Relaxed surfaces of CuMoO4 (P21/m)

Miller indices refer to the conventional cell with roughly a = 4.9 Å, b = 6.4 Å, c = 5.1 Å, beta = 110.6°. A slab's termination, or an adsorbate's site, needn't be the most stable one. Unless it was free, the lattice is the bulk crystal's, which may come from another functional.

A (001) slab (6 Cu, 6 Mo and 24 O atoms), relaxed in r2SCAN+rVV10:
36
Lattice="4.9593 0 0 0 6.3451 0 0 0 30.978" pbc="T T F"
O 2.693 4.764 7.318
Mo 2.451 4.761 8.981
O 1.511 3.316 9.423
O 1.51 6.204 9.428
O 4.145 4.76 9.8
Cu 0.045 3.225 10.621
Cu 0.043 6.294 10.625
O 0.818 1.588 11.396
O 3.422 0.174 11.699
O 3.423 2.999 11.696
Mo 2.501 1.588 12.17
O 0.891 4.76 12.173
O 2.316 1.589 13.91
Mo 0.691 4.76 13.909
O 4.736 3.336 14.363
O 4.736 6.184 14.363
O 2.374 4.759 14.673
Cu 3.187 0 15.489
Cu 3.187 3.173 15.489
O 4 1.586 16.305
O 1.638 0.161 16.614
O 1.638 3.009 16.615
Mo 0.724 1.585 17.069
O 4.058 4.756 17.068
O 0.524 1.585 18.804
Mo 3.873 4.758 18.808
O 2.951 3.346 19.282
O 2.953 6.171 19.279
O 0.597 4.757 19.582
Cu 1.371 0.052 20.353
Cu 1.37 3.12 20.357
O 2.229 1.585 21.178
O 4.864 0.141 21.55
O 4.863 3.029 21.555
Mo 3.923 1.584 21.997
O 3.681 1.581 23.66

A (120) slab (8 Cu, 8 Mo and 32 O atoms), relaxed in r2SCAN+rVV10:
48
Lattice="5.1838 0 0 -1.7928 11.2756 0 0 0 26.2214" pbc="T T F"
O 2.948 10.598 7.192
O 3.107 3.235 8.467
O 4.094 6.038 8.722
Mo 2.575 10.987 8.792
O 2.727 0.38 8.859
Cu 1.706 2.088 9.074
O 0.2 1.033 9.357
Mo 4.089 4.366 9.397
Cu 3.409 7.618 9.426
O 0.573 3.747 9.511
O 1.66 6.868 9.84
O 2.882 9.41 9.816
O 3.36 4.525 10.985
O 2.258 2.073 11.226
O -0.713 7.522 11.23
O -0.281 10.48 11.326
Mo 0.998 7.118 11.441
Cu 1.759 3.83 11.816
Cu 3.322 9.54 11.777
Mo 2.328 0.53 12.154
O 1.79 8.473 12.214
O 4.028 0.112 12.354
O 0.118 3.103 12.496
O 1.221 5.621 12.466
O 1.578 0.749 13.725
O -1.318 9.507 13.755
O 2.851 3.741 13.868
O 3.296 6.655 14.007
Mo 4.551 3.322 14.067
Cu 5.12 0.023 14.405
Cu 1.764 5.588 14.444
Mo -1.095 8.01 14.78
O 0.184 4.648 14.895
O 4.622 1.779 14.995
O 0.616 7.606 14.992
O 1.727 10.604 15.236
O 2.205 5.719 16.405
O 3.426 8.26 16.381
O 1.122 0.106 16.711
Cu 1.678 7.51 16.796
Mo 0.997 10.762 16.824
O 1.495 2.82 16.865
Cu -0.011 1.764 17.147
O 4.152 3.472 17.362
Mo 2.512 4.141 17.43
O 0.992 9.09 17.5
O 3.772 0.617 17.754
O 2.138 4.53 19.03

A (010) slab (8 Cu, 8 Mo and 32 O atoms), relaxed in r2SCAN+rVV10:
48
Lattice="5.8213 0 0 0.3912 8.3001 0 0 0 27.2703" pbc="T T F"
O 2.296 5.851 7.194
O 0.261 2.058 7.386
Cu 5.338 0.42 7.723
O 4.178 7.806 7.873
Mo 2.742 6.888 8.443
O 1.305 8.036 8.809
Mo 5.81 3.001 8.916
O 4.24 3.805 8.855
O 1.206 4.19 9.215
O 3.167 6.031 9.919
O 5.835 1.859 10.271
Cu 3.064 4.139 10.322
Cu 0.041 0.008 10.565
O 2.975 2.192 10.594
O 6.058 6.443 10.643
Mo 3.094 1.219 12.044
O 4.92 4.234 12.026
O 2.038 4.461 11.986
Mo 0.425 5.368 12.02
O 1.738 0.111 12.071
O 4.658 0.231 12.096
O 2.997 2.28 13.433
O 6.114 6.345 13.467
Cu 3.154 4.193 13.571
Cu 6.165 8.257 13.7
O 0.109 1.87 13.837
O 3.204 6.105 13.803
Mo 5.833 2.931 15.226
O 4.27 3.919 15.175
O 1.368 4.039 15.199
O 4.399 8.216 15.244
Mo 3.072 7.083 15.25
O 1.46 7.989 15.284
O 3.261 6.007 16.627
O 0.132 1.958 16.677
Cu 3.066 4.142 16.705
Cu 0.042 0.011 16.948
O 3.093 2.291 17
O 0.33 6.419 17.351
O 2.291 8.26 18.055
O 4.688 0.345 18.415
Mo 3.118 1.149 18.354
O 2.193 4.414 18.461
Mo 0.756 5.562 18.827
O 5.141 4.644 19.397
Cu 3.59 3.73 19.548
O 2.845 2.092 19.884
O 1.201 6.599 20.076

A (001) slab (10 Cu, 10 Mo and 40 O atoms), relaxed in r2SCAN+rVV10 with the first 22 atoms held:
60
Lattice="4.9593 0 0 0 6.3451 0 0 0 40.7209" pbc="T T F"
O 4.004 1.586 16.318
O 1.637 0.161 16.614
O 1.637 3.012 16.614
O 4.058 4.759 17.033
Mo 0.73 1.586 17.079
O 0.544 1.586 18.817
Mo 3.872 4.759 18.771
O 2.964 3.333 19.235
O 2.964 6.184 19.235
O 0.597 4.759 19.531
Cu 1.415 0 20.36
Cu 1.415 3.173 20.36
O 2.232 1.586 21.189
O 4.824 0.161 21.486
O 4.824 3.012 21.486
O 2.286 4.759 21.904
Mo 3.917 1.586 21.95
Mo 2.1 4.759 23.642
O 3.731 1.586 23.688
O 1.192 3.333 24.107
O 1.192 6.184 24.107
O 3.784 4.759 24.403
O 2.694 4.764 7.317
Mo 2.454 4.762 8.981
O 1.513 3.318 9.426
O 1.513 6.206 9.428
O 4.147 4.762 9.8
Cu 0.047 3.228 10.625
Cu 0.046 6.295 10.624
O 0.82 1.589 11.398
O 3.424 0.175 11.699
O 3.425 2.999 11.698
Mo 2.503 1.587 12.172
O 0.888 4.758 12.173
O 2.321 1.588 13.913
Mo 0.689 4.759 13.909
O 4.736 3.333 14.364
O 4.736 6.185 14.363
O 2.372 4.759 14.669
Cu 3.187 0.004 15.487
Cu 3.186 3.169 15.487
Cu 4.602 3.177 25.234
Cu 4.602 6.341 25.234
O 0.458 1.586 26.052
O 3.053 0.16 26.358
O 3.053 3.012 26.357
Mo 2.141 1.586 26.812
O 0.509 4.757 26.808
O 1.941 1.587 28.548
Mo 0.326 4.758 28.549
O 4.364 3.346 29.023
O 4.364 6.17 29.021
O 2.009 4.757 29.323
Cu 2.783 0.05 30.096
Cu 2.782 3.117 30.096
O 3.641 1.584 30.921
O 1.316 0.139 31.293
O 1.317 3.027 31.294
Mo 0.376 1.583 31.74
O 0.135 1.581 33.403
